Relaxed crystal structures

In3AlP4 (P-43m), relaxed in B3LYP:
{"group": "P-43m", "cell": {"a": 5.86}, "sites": [["In", "3c", 0, 0.5, 0.5], ["Al", "1a", 0, 0, 0], ["P", "4e", 0.2383, 0.2383, 0.2383]]}

AlGe8P (Imm2), relaxed in B3LYP:
{"group": "Imm2", "cell": {"a": 4.051, "b": 20.284, "c": 5.724}, "sites": [["Al", "2a", 0, 0, 0.01], ["P", "2b", 0, 0.5, 0.7483], ["Ge", "4d", 0, 0.0974, 0.7415], ["Ge", "4d", 0, 0.201, -0.0263], ["Ge", "4d", 0, 0.3021, 0.7257], ["Ge", "4d", 0, 0.4014, 0.9877]]}

Li2Ti3Pt2CuAl3 (Imm2), relaxed in B3LYP:
{"group": "Imm2", "cell": {"a": 4.31, "b": 12.864, "c": 6.041}, "sites": [["Cu", "2a", 0, 0, 0], ["Pt", "4d", 0, 0.3296, 0.0042], ["Li", "4d", 0, 0.329, 0.5023], ["Ti", "2b", 0, 0.5, 0.2419], ["Ti", "4d", 0, 0.1605, 0.2588], ["Al", "2b", 0, 0.5, 0.7578], ["Al", "4d", 0, 0.1607, 0.7498]]}

Li2Ti3Pt2AuAl3 (Imm2), relaxed in B3LYP:
{"group": "Imm2", "cell": {"a": 4.327, "b": 12.993, "c": 6.172}, "sites": [["Au", "2a", 0, 0, 0], ["Pt", "4d", 0, 0.3293, 0.0041], ["Li", "4d", 0, 0.3353, 0.5025], ["Ti", "2b", 0, 0.5, 0.2302], ["Ti", "4d", 0, 0.1653, 0.2643], ["Al", "2b", 0, 0.5, 0.7676], ["Al", "4d", 0, 0.1655, 0.7449]]}

Li2Ti3Pd2AuAl3 (Imm2), relaxed in B3LYP:
{"group": "Imm2", "cell": {"a": 4.321, "b": 12.99, "c": 6.193}, "sites": [["Au", "2a", 0, 0, 0], ["Pd", "4d", 0, 0.3291, 0.0038], ["Li", "4d", 0, 0.3362, 0.5021], ["Ti", "2b", 0, 0.5, 0.2287], ["Ti", "4d", 0, 0.1649, 0.2651], ["Al", "2b", 0, 0.5, 0.7677], ["Al", "4d", 0, 0.1659, 0.7447]]}

Li2Ti3Pd2AuInAl2 (Imm2), relaxed in B3LYP:
{"group": "Imm2", "cell": {"a": 4.36, "b": 13.158, "c": 6.285}, "sites": [["Au", "2a", 0, 0, 0], ["Pd", "4d", 0, 0.3222, 0.0348], ["Li", "4d", 0, 0.3352, 0.518], ["Ti", "2b", 0, 0.5, 0.2492], ["Ti", "4d", 0, 0.1664, 0.2867], ["In", "2b", 0, 0.5, 0.7889], ["Al", "4d", 0, 0.1675, 0.7645]]}

Li2Ti3Pd2AgInAl2 (Imm2), relaxed in B3LYP:
{"group": "Imm2", "cell": {"a": 4.362, "b": 13.183, "c": 6.302}, "sites": [["Ag", "2a", 0, 0, 0], ["Pd", "4d", 0, 0.3216, 0.0328], ["Li", "4d", 0, 0.3354, 0.5158], ["Ti", "2b", 0, 0.5, 0.2411], ["Ti", "4d", 0, 0.167, 0.2868], ["In", "2b", 0, 0.5, 0.7821], ["Al", "4d", 0, 0.1672, 0.7622]]}

Li2Ti2NbPd2AuCdAl2 (Imm2), relaxed in B3LYP:
{"group": "Imm2", "cell": {"a": 4.383, "b": 13.139, "c": 6.293}, "sites": [["Au", "2a", 0, 0, 0], ["Pd", "4d", 0, 0.3211, 0.0363], ["Li", "4d", 0, 0.3352, 0.5225], ["Nb", "2b", 0, 0.5, 0.2452], ["Ti", "4d", 0, 0.1638, 0.29], ["Cd", "2b", 0, 0.5, 0.7836], ["Al", "4d", 0, 0.1682, 0.7659]]}

Li2Ti3Pd2AuTlAl2 (Imm2), relaxed in B3LYP:
{"group": "Imm2", "cell": {"a": 4.364, "b": 13.182, "c": 6.331}, "sites": [["Au", "2a", 0, 0, 0], ["Pd", "4d", 0, 0.3189, 0.0493], ["Li", "4d", 0, 0.3365, 0.5268], ["Ti", "2b", 0, 0.5, 0.2556], ["Ti", "4d", 0, 0.1662, 0.2984], ["Tl", "2b", 0, 0.5, 0.801], ["Al", "4d", 0, 0.1686, 0.7745]]}

Li2Ti3Pd2AuInAl2 (Imm2), relaxed in HSE06:
{"group": "Imm2", "cell": {"a": 4.32, "b": 13.029, "c": 6.211}, "sites": [["Au", "2a", 0, 0, 0], ["Pd", "4d", 0, 0.3229, 0.0304], ["Li", "4d", 0, 0.3351, 0.516], ["Ti", "2b", 0, 0.5, 0.2469], ["Ti", "4d", 0, 0.166, 0.2835], ["In", "2b", 0, 0.5, 0.7859], ["Al", "4d", 0, 0.167, 0.7618]]}

Li2Ti3Pt2AuAl3 (Imm2), relaxed in HSE06:
{"group": "Imm2", "cell": {"a": 4.288, "b": 12.875, "c": 6.115}, "sites": [["Au", "2a", 0, 0, 0], ["Pt", "4d", 0, 0.3292, 0.0039], ["Li", "4d", 0, 0.3352, 0.5023], ["Ti", "2b", 0, 0.5, 0.2298], ["Ti", "4d", 0, 0.1649, 0.2644], ["Al", "2b", 0, 0.5, 0.7669], ["Al", "4d", 0, 0.1654, 0.745]]}

Li2Ti3Pd2AuInAl2 (P3m1), relaxed in B3LYP:
{"group": "P3m1", "cell": {"a": 4.389, "c": 10.838}, "sites": [["Pd", "1a", 0, 0, 0], ["Ti", "1b", "1/3", "2/3", 0.0847], ["Li", "1c", "2/3", "1/3", 0.1712], ["Al", "1a", 0, 0, 0.2547], ["Pd", "1b", "1/3", "2/3", 0.3203], ["Ti", "1c", "2/3", "1/3", 0.4148], ["In", "1b", "1/3", "2/3", 0.5718], ["Au", "1c", "2/3", "1/3", 0.6823], ["Ti", "1a", 0, 0, 0.7546], ["Li", "1b", "1/3", "2/3", 0.8385], ["Al", "1c", "2/3", "1/3", 0.9272]]}

Li2Ti3Pd2AuInAl2 (P3m1), relaxed in B3LYP:
{"group": "P3m1", "cell": {"a": 4.48, "c": 11.677}, "sites": [["Ti", "1a", 0, 0, 0], ["Pd", "1b", "1/3", "2/3", 0.0945], ["Al", "1c", "2/3", "1/3", 0.1273], ["Ti", "1a", 0, 0, 0.2231], ["Al", "1b", "1/3", "2/3", 0.3225], ["Pd", "1c", "2/3", "1/3", 0.3552], ["Ti", "1a", 0, 0, 0.4532], ["Au", "1b", "1/3", "2/3", 0.5511], ["Li", "1c", "2/3", "1/3", 0.6289], ["Li", "1b", "1/3", "2/3", 0.7828], ["In", "1c", "2/3", "1/3", 0.881]]}
